Relaxed point defects in InGaAl2P4 (Pmn21)

Each is one defect in a periodic cell, named by the atoms that it adds and removes. Nearby atoms may have rearranged, and its site needn't be the most stable one. Unless it was free, the lattice is the bulk crystal's, which may come from another functional.

One P vacancy (Al16Ga8In8P31, charge -3), loosely relaxed in r2SCAN:
63
Lattice="7.8756 6.794 -6.4708 7.8756 -6.794 -6.4708 -7.8756 6.794 -6.4708" pbc="T T T"
P 7.853 5.771 -16.775
Al 5.93 4.513 -16.168
Al 9.794 4.536 -16.159
In 3.933 7.926 -16.155
P 7.86 1.28 -13.814
P 2.049 4.449 -13.801
P 5.789 4.428 -13.808
P 9.805 4.569 -13.775
P 2.09 11.242 -13.801
P 11.801 1.159 -13.694
P 3.927 1.018 -13.572
P 4.093 7.908 -13.622
Al 9.824 2.339 -12.978
Ga 3.938 5.636 -12.996
In 7.697 6.07 -12.959
Al 2.055 9.022 -12.977
Al 1.955 2.245 -12.89
Al 5.869 2.26 -12.948
In 0.022 12.458 -12.862
P -1.952 2.362 -10.67
P 3.943 -1.32 -10.564
P 11.823 -1.27 -10.574
P 5.96 2.299 -10.56
P 9.725 2.305 -10.592
P 3.951 5.512 -10.59
P -1.865 9.102 -10.586
P 1.889 9.12 -10.59
P 1.777 2.298 -10.519
P 7.887 -1.108 -10.415
P 0.003 5.683 -10.398
P 7.885 5.657 -10.333
Al 5.949 -2.357 -9.793
In 4.044 7.952 -9.82
Al 9.848 -2.286 -9.71
In 3.865 1.104 -9.69
Ga 7.85 1.163 -9.716
Al -1.979 4.506 -9.723
Al 1.986 4.506 -9.714
Al 5.929 4.517 -9.703
Al 9.829 4.502 -9.707
In -3.925 7.915 -9.663
Ga 0.02 7.962 -9.728
Ga -0.212 1.343 -9.325
P 5.769 -2.289 -7.403
P -1.967 4.285 -7.363
P 7.854 -5.525 -7.297
P 7.846 1.279 -7.332
P 2.119 4.518 -7.338
P 5.816 4.491 -7.32
P 3.759 1.146 -7.124
Al -1.005 1.967 -6.792
Al 5.862 -4.476 -6.52
Ga 3.864 -1.148 -6.501
In 7.85 -1.134 -6.492
Al 5.804 2.271 -6.487
Ga -3.851 5.49 -6.477
In 0.001 5.652 -6.536
Ga 3.956 5.687 -6.482
Al 1.62 2.356 -6.428
P -1.73 2.274 -4.293
P 3.927 -1.264 -4.099
P 1.906 2.312 -4.047
Ga 0.022 1.15 -3.191

One P vacancy (Al16Ga8In8P31, charge +1), loosely relaxed in r2SCAN:
63
Lattice="7.8756 6.794 -6.4708 7.8756 -6.794 -6.4708 -7.8756 6.794 -6.4708" pbc="T T T"
P 7.913 5.672 -16.866
Al 5.925 4.501 -16.188
Al 9.87 4.497 -16.189
In 3.958 7.909 -16.185
P 7.885 1.27 -13.803
P 2.069 4.518 -13.798
P 5.825 4.475 -13.818
P 9.953 4.464 -13.818
P 2.079 11.255 -13.826
P 3.986 1.071 -13.633
P 11.828 1.096 -13.605
P 3.952 7.888 -13.625
Al 2.023 2.256 -13.298
Al 1.98 9.057 -12.963
Al 5.923 2.29 -12.933
Al 9.859 2.273 -12.948
Ga 3.973 5.626 -12.95
In 7.898 5.655 -12.941
In 0.017 12.432 -12.95
P 11.831 -1.286 -10.568
P 3.891 -1.165 -10.558
P -1.778 2.315 -10.575
P 5.903 2.293 -10.564
P 9.725 2.311 -10.574
P 3.961 5.496 -10.579
P -1.841 9.091 -10.6
P 1.888 9.093 -10.589
P 7.871 -1.107 -10.378
P 0.044 5.637 -10.382
P 7.882 5.697 -10.388
In 3.507 1.363 -9.834
Al 9.841 -2.267 -9.718
Al 5.872 -2.213 -9.719
Ga 7.819 1.16 -9.704
Al -1.951 4.515 -9.707
Al 5.937 4.494 -9.721
Al 9.848 4.519 -9.727
In 3.939 7.907 -9.693
Ga 0.03 7.955 -9.705
Ga 0.019 1.107 -9.637
Al 2.027 4.567 -9.641
P 7.86 -5.542 -7.329
P 5.802 -2.308 -7.348
P 0.019 1.28 -7.294
P 7.871 1.272 -7.335
P -2.07 4.483 -7.338
P 2.073 4.469 -7.302
P 5.821 4.474 -7.347
P 3.904 1.118 -7.211
Al 5.902 -4.498 -6.48
Ga 3.93 -1.149 -6.506
In 7.848 -1.109 -6.469
Al -1.982 2.29 -6.476
Al 5.879 2.265 -6.514
Ga 3.969 5.619 -6.468
In -0.011 5.679 -6.458
Al 2.001 2.268 -6.433
Ga -3.949 5.592 -6.447
P 3.953 -1.293 -4.125
P 1.875 2.317 -4.07
P -1.901 2.351 -4.101
In 3.961 1.104 -3.273
Ga -0.022 1.184 -3.258

One P vacancy (Al16Ga8In8P31, charge -1), relaxed in r2SCAN:
63
Lattice="7.8756 6.794 -6.4708 7.8756 -6.794 -6.4708 -7.8756 6.794 -6.4708" pbc="T T T"
P 7.885 5.608 -16.845
Al 9.842 4.441 -16.199
Al 5.902 4.472 -16.205
In 4.043 7.915 -16.231
P 2.083 4.626 -13.892
P 7.863 1.278 -13.799
P 5.82 4.468 -13.825
P 9.946 4.475 -13.81
P 2.07 11.29 -13.807
P 3.968 7.947 -13.658
P 11.826 1.102 -13.611
P 3.84 1.184 -13.511
Al 9.85 2.279 -12.953
Ga 3.981 5.686 -12.987
Al 1.978 9.079 -12.979
Al 5.862 2.272 -12.911
In 7.877 5.666 -12.913
In 0.017 12.518 -12.927
Al 1.981 2.633 -12.637
P 3.907 -1.286 -10.552
P 11.828 -1.284 -10.649
P 9.733 2.3 -10.574
P 3.967 5.524 -10.624
P -1.893 9.064 -10.576
P 1.874 9.055 -10.6
P -1.622 2.267 -10.544
P 5.79 2.253 -10.534
P 7.863 -1.105 -10.449
P 0.016 5.665 -10.429
P 7.879 5.697 -10.345
Al 1.978 4.276 -10.181
Al 9.844 -2.229 -9.76
Al 5.901 -2.261 -9.718
In 3.352 1.122 -9.713
Ga 7.779 1.164 -9.739
Al -1.922 4.48 -9.73
Al 5.904 4.48 -9.74
Al 9.841 4.502 -9.708
Ga 0.002 7.936 -9.71
In 3.945 7.894 -9.703
Ga 0.379 1.055 -9.609
In -3.972 7.913 -9.623
P 2.075 4.38 -7.581
P 7.856 1.315 -7.361
P 5.838 4.497 -7.358
P 5.799 -2.318 -7.34
P 0.003 1.267 -7.26
P -2.079 4.513 -7.349
P 7.977 -5.424 -7.224
P 3.921 1.102 -7.15
In 0.061 5.633 -6.566
Ga 3.903 5.575 -6.582
Ga 3.936 -1.157 -6.46
In 7.854 -1.07 -6.508
Al -1.967 2.316 -6.464
Al 1.985 2.28 -6.455
Al 5.875 2.288 -6.494
Al 5.945 -4.515 -6.446
Ga -3.952 5.666 -6.443
P 3.953 -1.296 -4.074
P -1.862 2.322 -4.078
P 1.879 2.343 -4.088
Ga 0.03 1.207 -3.162

One P vacancy (Al16Ga8In8P31, charge -2, atomic moments summing to 0.5 μB), relaxed in r2SCAN:
63
Lattice="7.8756 6.794 -6.4708 7.8756 -6.794 -6.4708 -7.8756 6.794 -6.4708" pbc="T T T"
P 7.865 5.622 -16.846
Al 5.912 4.46 -16.211
Al 9.839 4.485 -16.197
In 4.028 7.904 -16.223
P 2.075 4.588 -13.898
P 7.861 1.264 -13.809
P 5.818 4.465 -13.831
P 9.942 4.474 -13.802
P 2.068 11.29 -13.796
P 3.961 7.93 -13.651
P 11.809 1.085 -13.627
P 3.826 1.202 -13.494
Al 9.843 2.271 -12.957
Ga 3.963 5.659 -12.985
Al 1.979 9.076 -12.967
Al 5.876 2.272 -12.913
In 7.87 5.691 -12.931
In 0.003 12.513 -12.921
Al 1.914 2.605 -12.596
P 11.822 -1.301 -10.645
P -1.724 2.283 -10.563
P 5.918 2.274 -10.551
P 9.762 2.305 -10.574
P 3.968 5.49 -10.622
P -1.882 9.04 -10.563
P 1.878 9.074 -10.59
P 3.888 -1.181 -10.523
P 7.859 -1.101 -10.44
P 0.076 5.593 -10.408
P 7.891 5.715 -10.356
Al 2.055 4.087 -10.172
Al 9.832 -2.238 -9.763
Al 5.935 4.484 -9.754
Al 5.866 -2.226 -9.719
Ga 0.383 1.151 -9.742
Ga 7.836 1.172 -9.735
In 3.434 1.345 -9.704
Al -1.925 4.484 -9.729
Al 9.848 4.511 -9.7
Ga 0.022 7.891 -9.718
In 3.938 7.869 -9.72
In -3.983 7.921 -9.61
P 2.073 4.37 -7.564
P 5.838 4.479 -7.365
P 5.795 -2.314 -7.339
P -0.005 1.277 -7.312
P 7.865 1.297 -7.349
P -2.094 4.516 -7.34
P 7.944 -5.432 -7.242
P 3.93 1.094 -7.12
In 0.062 5.62 -6.558
Ga 3.901 5.557 -6.579
Al 5.912 -4.517 -6.456
In 7.868 -1.095 -6.484
Al -1.963 2.307 -6.472
Al 1.975 2.264 -6.461
Al 5.876 2.271 -6.482
Ga 3.937 -1.155 -6.447
Ga -3.961 5.687 -6.42
P 3.955 -1.285 -4.06
P -1.889 2.347 -4.086
P 1.865 2.339 -4.091
Ga 0.005 1.221 -3.17

One Ga vacancy (Al16Ga7In8P32, charge -3), loosely relaxed in r2SCAN:
63
Lattice="7.8756 6.794 -6.4708 7.8756 -6.794 -6.4708 -7.8756 6.794 -6.4708" pbc="T T T"
P 7.878 5.773 -16.777
Al 6.002 4.519 -16.221
Al 9.754 4.519 -16.222
In 4.059 7.973 -16.227
P 7.878 1.275 -13.813
P 2.074 4.481 -13.819
P 5.828 4.476 -13.821
P 9.926 4.477 -13.821
P 2.057 11.283 -13.814
P 3.938 1.105 -13.615
P 11.818 1.105 -13.615
P 3.961 7.909 -13.632
Al 5.903 2.288 -12.95
Al 9.854 2.289 -12.951
Ga 3.954 5.632 -12.965
In 7.877 5.798 -12.978
Al 1.998 9.074 -12.964
Al 1.981 2.297 -12.86
In 0.002 5.669 -12.936
In 0.003 12.483 -12.811
P 3.918 -1.275 -10.56
P 11.837 -1.276 -10.561
P 1.717 2.262 -10.55
P 6.001 2.305 -10.574
P 9.755 2.305 -10.574
P 3.951 5.513 -10.578
P -1.882 9.087 -10.588
P 1.885 9.086 -10.588
P -1.713 2.261 -10.55
P 7.878 -1.111 -10.401
P 0.002 5.672 -10.381
P 7.877 5.702 -10.385
In 3.819 1.18 -9.756
Al -1.976 4.424 -9.771
Al 1.98 4.424 -9.77
Al 5.896 -2.273 -9.721
Al 9.86 -2.272 -9.72
Ga 7.878 1.164 -9.721
Al 5.928 4.515 -9.721
Al 9.827 4.515 -9.721
Ga 0.001 7.946 -9.733
In 3.95 7.902 -9.701
P 0.002 1.306 -7.477
P -2.076 4.461 -7.36
P 2.08 4.462 -7.358
P 7.877 -5.507 -7.316
P 5.806 -2.313 -7.349
P 7.878 1.277 -7.339
P 5.824 4.49 -7.343
P 3.918 1.114 -7.161
Ga 3.925 -1.162 -6.493
Al -1.884 2.242 -6.487
Al 1.889 2.242 -6.487
Al 5.881 2.28 -6.493
Ga -3.926 5.614 -6.465
Ga 3.932 5.614 -6.465
In 0.001 5.653 -6.511
Al 5.899 -4.496 -6.389
P 3.928 -1.281 -4.107
P -1.869 2.32 -4.096
P 1.873 2.321 -4.097
In 3.929 1.109 -3.23
Ga 0.002 1.183 -3.198

One Ga vacancy (Al16Ga7In8P32, charge -2, atomic moments summing to 0.5 μB), loosely relaxed in r2SCAN:
63
Lattice="7.8756 6.794 -6.4708 7.8756 -6.794 -6.4708 -7.8756 6.794 -6.4708" pbc="T T T"
P 7.877 5.735 -16.782
Al 5.99 4.501 -16.214
Al 9.764 4.501 -16.213
In 4.113 7.926 -16.195
P 7.878 1.282 -13.806
P 2.068 4.492 -13.821
P 5.828 4.474 -13.817
P 9.928 4.475 -13.817
P 2.062 11.278 -13.816
P 3.931 1.108 -13.606
P 11.824 1.109 -13.606
P 3.974 7.904 -13.621
Ga 3.958 5.624 -12.962
In 7.877 5.793 -12.986
Al 2.002 9.072 -12.967
Al 1.949 2.296 -12.93
Al 5.899 2.29 -12.945
Al 9.856 2.291 -12.946
In 0.002 5.686 -12.939
In 0.002 12.448 -12.816
P 3.913 -1.286 -10.564
P 11.841 -1.285 -10.564
P -1.667 2.341 -10.594
P 1.671 2.341 -10.594
P 5.962 2.288 -10.564
P 9.793 2.288 -10.565
P 3.947 5.497 -10.576
P -1.889 9.082 -10.592
P 1.893 9.083 -10.592
P 7.878 -1.113 -10.398
P 0.002 5.72 -10.382
P 7.878 5.683 -10.4
Al 5.9 -2.277 -9.721
Al 9.855 -2.277 -9.721
In 3.765 1.132 -9.725
Ga 7.878 1.156 -9.716
Al -1.943 4.497 -9.731
Al 1.948 4.497 -9.731
Al 5.926 4.503 -9.718
Al 9.83 4.503 -9.718
In -3.945 7.894 -9.699
In 3.948 7.895 -9.699
Ga 0.002 7.981 -9.725
P 0.002 1.309 -7.481
P 5.811 -2.301 -7.35
P 7.878 -5.544 -7.34
P 7.878 1.285 -7.341
P -2.072 4.47 -7.341
P 2.077 4.47 -7.341
P 5.819 4.483 -7.345
P 3.906 1.11 -7.152
Al 5.93 -4.497 -6.46
Ga 3.922 -1.168 -6.491
Al -1.878 2.247 -6.477
Al 1.882 2.247 -6.478
Al 5.879 2.278 -6.497
Ga -3.936 5.618 -6.465
Ga 3.941 5.618 -6.466
In 0.002 5.668 -6.5
P 3.932 -1.298 -4.105
P -1.869 2.312 -4.091
P 1.872 2.312 -4.091
Ga 0.002 1.16 -3.22

One Al vacancy (Al15Ga8In8P32, charge -3), loosely relaxed in r2SCAN:
63
Lattice="7.8756 6.794 -6.4708 7.8756 -6.794 -6.4708 -7.8756 6.794 -6.4708" pbc="T T T"
P 7.869 5.695 -16.848
Al 5.904 4.505 -16.201
Al 9.834 4.52 -16.176
P 7.874 1.263 -13.799
P 2.071 4.463 -13.811
P 5.833 4.476 -13.817
P 9.947 4.504 -13.806
P 2.074 11.276 -13.821
P 3.934 1.109 -13.631
P 11.811 1.105 -13.62
P 3.921 7.884 -13.625
Al 5.898 2.275 -12.954
Al 9.849 2.3 -12.971
In 7.881 5.815 -12.975
Al 1.978 9.074 -12.958
Al 1.974 2.271 -12.918
Ga 3.944 5.603 -12.95
P 3.932 -1.265 -10.566
P 11.798 -1.295 -10.584
P -1.886 2.324 -10.581
P 1.859 2.314 -10.564
P 5.991 2.309 -10.58
P 9.744 2.316 -10.587
P 3.939 5.506 -10.569
P -1.883 9.099 -10.588
P 1.86 9.109 -10.579
P 7.884 -1.114 -10.396
P 0.004 5.684 -10.384
P 7.878 5.709 -10.384
Al 9.829 -2.381 -9.732
Al 5.916 -2.29 -9.744
In 11.809 1.094 -9.719
Ga 7.87 1.157 -9.724
Al -1.98 4.527 -9.708
Al 5.932 4.516 -9.717
Al 9.84 4.528 -9.74
In 3.946 7.91 -9.709
Ga -0.025 7.963 -9.706
In 3.924 1.128 -9.588
Ga -0.03 1.185 -9.617
Al 1.972 4.51 -9.626
P 5.828 -2.341 -7.364
P 7.875 -5.529 -7.314
P 7.89 1.275 -7.342
P 0.073 1.394 -7.299
P 2.081 4.288 -7.302
P -2.067 4.478 -7.335
P 5.807 4.467 -7.346
P 3.879 1.148 -7.081
Al 5.901 -4.523 -6.479
Ga 3.986 -1.099 -6.516
In 7.882 -1.128 -6.478
Al -1.943 2.235 -6.525
Al 5.859 2.224 -6.516
Ga -3.924 5.636 -6.472
In 0.103 5.603 -6.519
Ga 3.85 5.574 -6.532
In 7.861 5.662 -6.465
P 1.838 2.32 -4.266
P 3.941 -1.263 -4.11
P -1.874 2.301 -4.12
In 3.831 1.18 -3.281
Ga 0.075 1.229 -3.237

One Al vacancy (Al15Ga8In8P32, charge -2, atomic moments summing to 0.5 μB), loosely relaxed in r2SCAN:
63
Lattice="7.8756 6.794 -6.4708 7.8756 -6.794 -6.4708 -7.8756 6.794 -6.4708" pbc="T T T"
P 7.869 5.705 -16.836
Al 5.912 4.506 -16.188
Al 9.837 4.522 -16.18
P 7.884 1.265 -13.804
P 2.083 4.466 -13.809
P 5.871 4.522 -13.8
P 9.97 4.497 -13.809
P 2.062 11.28 -13.817
P 11.783 1.036 -13.62
P 3.948 1.128 -13.643
P 3.952 7.887 -13.624
Al 5.915 2.293 -12.954
Al 9.856 2.287 -12.959
In 7.954 5.827 -12.95
Al 1.994 9.074 -12.956
Al 1.982 2.271 -12.942
Ga 3.954 5.609 -12.941
P 3.93 -1.263 -10.57
P 11.793 -1.311 -10.565
P -1.891 2.324 -10.583
P 1.885 2.291 -10.591
P 6.003 2.313 -10.582
P 9.746 2.317 -10.581
P 3.929 5.502 -10.557
P -1.879 9.102 -10.582
P 1.863 9.111 -10.58
P 7.876 -1.115 -10.381
P -0.009 5.684 -10.387
P 7.877 5.72 -10.379
Al 9.817 -2.385 -9.723
Al 5.904 -2.287 -9.734
In 11.807 1.091 -9.719
Ga -0.01 1.207 -9.671
Ga 7.874 1.159 -9.719
Al -1.993 4.53 -9.716
Al 1.942 4.479 -9.692
Al 5.927 4.515 -9.72
Al 9.838 4.531 -9.735
In 3.938 7.906 -9.709
Ga -0.02 7.963 -9.711
In 3.951 1.119 -9.592
P 5.812 -2.363 -7.355
P 7.874 -5.529 -7.314
P 7.907 1.256 -7.339
P 0.076 1.447 -7.336
P 1.988 4.296 -7.343
P 5.81 4.444 -7.345
P -2.096 4.501 -7.343
P 3.884 1.153 -7.086
Al 5.885 -4.558 -6.482
Ga 3.996 -1.097 -6.507
In 7.881 -1.148 -6.484
Al 5.881 2.208 -6.507
Al -1.949 2.29 -6.497
Ga 3.862 5.49 -6.487
In 0.032 5.63 -6.486
Ga -3.945 5.657 -6.472
In 7.856 5.666 -6.458
P 1.833 2.322 -4.279
P 3.934 -1.257 -4.109
P -1.877 2.305 -4.107
In 3.832 1.185 -3.289
Ga 0.07 1.237 -3.231

One In vacancy (Al16Ga8In7P32, charge -3), relaxed in r2SCAN:
63
Lattice="7.8756 6.794 -6.4708 7.8756 -6.794 -6.4708 -7.8756 6.794 -6.4708" pbc="T T T"
P 7.877 5.689 -16.868
Al 5.91 4.5 -16.195
Al 9.845 4.5 -16.195
In 3.952 7.917 -16.174
P 7.878 1.278 -13.812
P 5.805 4.489 -13.817
P 9.949 4.489 -13.818
P 1.921 4.556 -13.767
P 2.083 11.26 -13.811
P 3.937 1.106 -13.624
P 11.818 1.106 -13.624
P 3.927 7.887 -13.612
Al 5.905 2.283 -12.96
Al 9.85 2.283 -12.96
Al 1.987 2.382 -13.005
Ga 3.842 5.567 -12.992
In 7.877 5.674 -12.956
Al 1.888 9.023 -12.994
P 3.951 -1.286 -10.57
P 11.804 -1.286 -10.57
P -1.874 2.336 -10.602
P 1.878 2.336 -10.601
P 6.011 2.309 -10.582
P 9.744 2.309 -10.582
P 3.924 5.503 -10.586
P 0.002 5.692 -10.557
P -1.849 9.104 -10.594
P 1.853 9.104 -10.594
P 7.877 -1.105 -10.377
P 7.878 5.684 -10.386
Al -1.868 4.571 -9.753
Al 1.872 4.571 -9.753
In 3.928 1.123 -9.703
Ga 0.002 1.192 -9.746
Al 5.895 4.51 -9.719
Al 9.861 4.51 -9.719
Ga 0.002 7.858 -9.739
In 3.928 7.906 -9.724
Al 5.919 -2.28 -9.616
Al 9.837 -2.28 -9.617
Ga 7.878 1.174 -9.608
P 0.002 1.286 -7.352
P -2.059 4.472 -7.359
P 2.063 4.472 -7.359
P 7.878 -5.5 -7.338
P 5.959 -2.237 -7.296
P 7.877 1.129 -7.29
P 5.797 4.466 -7.34
P 3.952 1.093 -7.142
Al 5.893 -4.412 -6.535
Ga 4.037 -1.228 -6.522
Al 5.991 2.23 -6.524
Al -1.99 2.278 -6.489
Al 1.994 2.278 -6.489
Ga -3.922 5.623 -6.478
Ga 3.926 5.623 -6.479
In 0.002 5.674 -6.451
In 7.878 5.68 -6.503
P 3.955 -1.292 -4.115
P -1.871 2.326 -4.112
P 1.876 2.326 -4.112
In 3.952 1.112 -3.253
Ga 0.002 1.176 -3.241

One In vacancy (Al16Ga8In7P32, charge -2, atomic moments summing to 0.5 μB), relaxed in r2SCAN:
63
Lattice="7.8756 6.794 -6.4708 7.8756 -6.794 -6.4708 -7.8756 6.794 -6.4708" pbc="T T T"
P 7.877 5.684 -16.858
Al 5.905 4.498 -16.198
Al 9.85 4.499 -16.198
In 3.943 7.921 -16.175
P 7.877 1.295 -13.821
P 2 4.488 -13.817
P 5.771 4.491 -13.817
P 9.983 4.492 -13.818
P 2.081 11.259 -13.813
P 3.939 1.106 -13.624
P 11.816 1.105 -13.623
P 3.918 7.911 -13.615
Al 1.97 2.316 -12.968
Al 5.903 2.285 -12.954
Al 9.852 2.285 -12.953
In 7.878 5.673 -12.96
Al 1.877 9.031 -12.99
Ga 3.849 5.634 -12.942
P 3.95 -1.279 -10.572
P 11.804 -1.279 -10.572
P -1.871 2.333 -10.584
P 1.875 2.333 -10.583
P 6.011 2.316 -10.581
P 9.744 2.316 -10.581
P 3.915 5.51 -10.565
P 0.002 5.692 -10.579
P -1.846 9.106 -10.594
P 1.849 9.106 -10.594
P 7.877 -1.074 -10.387
P 7.878 5.681 -10.392
Al 5.936 -2.276 -9.687
Al 9.818 -2.275 -9.69
In 3.936 1.126 -9.704
Ga 0.002 1.18 -9.737
Al 5.897 4.513 -9.719
Al 9.858 4.513 -9.719
Al -1.857 4.572 -9.746
Al 1.861 4.572 -9.746
In -3.916 7.917 -9.722
Ga 0.002 7.858 -9.745
In 3.919 7.917 -9.722
Ga 7.878 1.203 -9.596
P 0.002 1.281 -7.35
P -2.056 4.477 -7.356
P 2.06 4.477 -7.356
P 7.877 -5.526 -7.339
P 5.884 -2.305 -7.345
P 7.878 1.105 -7.283
P 5.799 4.465 -7.342
P 3.961 1.116 -7.144
Al 5.909 -4.476 -6.498
Ga 4.032 -1.162 -6.473
Al 6.003 2.237 -6.52
Al -1.985 2.282 -6.489
Al 1.988 2.281 -6.489
Ga -3.925 5.62 -6.483
Ga 3.93 5.619 -6.483
In 0.002 5.692 -6.467
In 7.878 5.659 -6.491
P 3.964 -1.284 -4.095
P -1.87 2.316 -4.113
P 1.873 2.316 -4.113
Ga 0.002 1.166 -3.246

One interstitial P atom (Al16Ga8In8P33, charge +1), loosely relaxed in r2SCAN:
65
Lattice="7.8756 6.794 -6.4708 7.8756 -6.794 -6.4708 -7.8756 6.794 -6.4708" pbc="T T T"
P 7.89 5.709 -16.835
Al 9.771 4.399 -16.214
Al 5.897 4.552 -16.169
P 1.946 11.159 -13.932
P 7.866 1.304 -13.81
P 2.082 4.533 -13.824
P 5.788 4.491 -13.805
P 9.952 4.466 -13.847
P 11.819 1.103 -13.642
P 3.937 7.912 -13.621
P 3.955 1.065 -13.374
Al 9.864 2.268 -12.98
In 7.882 5.661 -12.965
Al 1.936 9.01 -12.954
Al 5.948 2.327 -12.893
Al 1.93 2.378 -12.922
Ga 3.944 5.652 -12.919
In 0.043 12.522 -12.906
P 3.089 0.077 -11.492
P 3.956 -1.839 -10.826
P 11.82 -1.246 -10.567
P -1.889 2.283 -10.612
P 9.731 2.291 -10.618
P 1.711 2.569 -10.559
P 3.945 5.546 -10.553
P 1.791 9.026 -10.592
P 6.082 2.431 -10.547
P -1.95 9.138 -10.529
P 7.897 -1.064 -10.384
P 7.89 5.738 -10.413
P -0.05 5.754 -10.402
Al -1.942 4.482 -9.811
Al 9.803 4.486 -9.816
Al 6.014 -2.293 -9.709
Al 9.862 -2.241 -9.717
In 11.796 1.138 -9.708
Ga -0.006 1.207 -9.692
Ga 7.876 1.193 -9.677
Al 5.947 4.61 -9.68
Al 1.916 4.696 -9.667
In 3.922 7.939 -9.718
Ga -0.094 7.98 -9.706
In 3.908 1.617 -9.644
P 5.81 -2.316 -7.354
P -1.906 4.398 -7.447
P 7.895 -5.493 -7.344
P 0.022 1.259 -7.328
P 7.829 1.259 -7.321
P 2.08 4.512 -7.313
P 5.837 4.509 -7.311
P 3.924 1.126 -7.162
Ga -3.919 5.106 -6.705
Al 5.898 -4.524 -6.507
Ga 3.935 -1.164 -6.523
In 7.871 -1.122 -6.473
Al -1.951 2.236 -6.479
Al 1.969 2.3 -6.462
Al 5.881 2.304 -6.45
Ga 3.961 5.643 -6.463
In 0.033 5.732 -6.454
P 3.929 -1.298 -4.126
P -1.861 2.31 -4.111
P 1.87 2.347 -4.082
In 3.881 1.067 -3.2
Ga 0.009 1.192 -3.243

One interstitial P atom (Al16Ga8In8P33, charge +3), loosely relaxed in r2SCAN:
65
Lattice="7.8756 6.794 -6.4708 7.8756 -6.794 -6.4708 -7.8756 6.794 -6.4708" pbc="T T T"
P 7.9 5.672 -16.875
Al 5.905 4.526 -16.212
Al 9.834 4.475 -16.18
P 7.897 1.268 -13.832
P 2.061 4.502 -13.835
P 5.818 4.504 -13.833
P 9.954 4.471 -13.821
P 2.059 11.278 -13.822
P 3.939 7.962 -13.658
P 3.94 1.073 -13.622
P 11.815 1.098 -13.596
Al 1.957 2.271 -13.067
Al 5.922 2.271 -13.068
Ga 3.938 5.708 -13.075
Al 9.843 2.28 -12.967
In 7.899 5.662 -12.956
Al 1.973 9.092 -12.975
P 3.942 3.3 -11.348
P 3.94 -1.375 -10.614
P 11.815 -1.262 -10.587
P -1.833 2.327 -10.596
P 9.712 2.326 -10.595
P 1.957 2.381 -10.64
P 5.922 2.383 -10.64
P 3.939 5.435 -10.623
P -1.876 9.121 -10.582
P 1.847 9.077 -10.608
P 7.856 -1.122 -10.405
P -0.046 5.717 -10.41
P 7.925 5.718 -10.409
Al 5.921 -2.32 -9.71
Al 9.85 -2.269 -9.742
In 11.816 1.13 -9.742
Al -1.968 4.518 -9.711
Al 9.847 4.518 -9.711
Al 1.849 4.588 -9.654
Al 6.031 4.59 -9.654
Ga -0.025 7.97 -9.718
In 3.938 0.886 -9.58
Ga -0.113 1.076 -9.633
Ga 7.997 1.073 -9.629
In 3.94 8.099 -9.632
P 7.857 -5.525 -7.36
P 5.799 -2.322 -7.351
P -2.055 4.484 -7.352
P 0.009 1.273 -7.318
P 7.87 1.272 -7.315
P 2.068 4.481 -7.327
P 5.811 4.481 -7.327
P 3.94 1.09 -7.096
Al 5.911 -4.513 -6.497
Ga 3.939 -1.203 -6.454
In 7.856 -1.133 -6.486
Al -1.969 2.298 -6.505
Al 1.977 2.286 -6.478
Al 5.902 2.285 -6.477
Ga -3.936 5.595 -6.51
Ga 3.94 5.62 -6.48
In -0.009 5.685 -6.487
In 7.888 5.686 -6.487
P 3.939 -1.291 -4.094
P -1.843 2.283 -4.138
P 1.88 2.326 -4.112
In 3.939 1.11 -3.263
Ga 0.029 1.177 -3.247

One interstitial P atom (Al16Ga8In8P33, charge -1), loosely relaxed in r2SCAN:
65
Lattice="7.8756 6.794 -6.4708 7.8756 -6.794 -6.4708 -7.8756 6.794 -6.4708" pbc="T T T"
P 7.821 5.654 -16.872
Al 5.834 4.512 -16.192
Al 9.794 4.511 -16.194
P 2.038 4.489 -13.863
P 7.829 1.298 -13.815
P 5.742 4.449 -13.813
P 9.915 4.464 -13.83
P 2.027 11.251 -13.829
P 3.901 1.043 -13.688
P 11.786 1.104 -13.647
P 3.899 7.895 -13.622
Al 1.977 2.289 -12.967
Al 9.823 2.263 -12.974
Al 1.939 9.066 -12.956
Al 5.821 2.246 -12.936
Ga 3.889 5.623 -12.927
In 7.826 5.617 -12.947
In -0.011 5.655 -12.909
P 0.816 2.714 -10.882
P 3.103 2.73 -10.883
P 3.926 -1.393 -10.604
P 11.761 -1.272 -10.606
P -2.037 2.306 -10.582
P 6.064 2.305 -10.579
P 9.716 2.323 -10.606
P 3.903 5.669 -10.555
P -1.941 9.143 -10.606
P 1.818 9.146 -10.592
P 7.857 -1.088 -10.416
P 7.826 5.657 -10.4
P -0.037 5.796 -10.355
Al 9.801 -2.288 -9.754
Al 1.937 4.542 -9.755
Al 5.825 4.508 -9.75
Al 5.937 -2.299 -9.722
Ga -0.202 1.081 -9.663
In 11.701 1.11 -9.698
Ga 7.906 1.178 -9.71
Al -1.966 4.513 -9.744
Al 9.799 4.503 -9.729
Ga -0.064 8.038 -9.718
In 3.933 8.034 -9.733
In 4.101 0.91 -9.626
P 7.868 -5.543 -7.387
P 2.028 4.44 -7.387
P -2.083 4.455 -7.372
P 5.764 4.46 -7.372
P 5.804 -2.342 -7.347
P -0.043 1.224 -7.328
P 7.853 1.262 -7.34
P 3.924 1.049 -7.122
Al 5.903 -4.547 -6.481
Ga 3.922 -1.226 -6.467
Al 1.944 2.248 -6.515
Al -2.006 2.27 -6.501
Al 5.878 2.273 -6.501
Ga -3.961 5.589 -6.516
Ga 3.894 5.614 -6.521
In -0.026 5.679 -6.514
In 7.833 5.667 -6.503
P 3.907 -1.31 -4.108
P -1.838 2.34 -4.141
P 1.839 2.293 -4.141
Ga -0.03 1.127 -3.271
In 3.912 1.085 -3.282
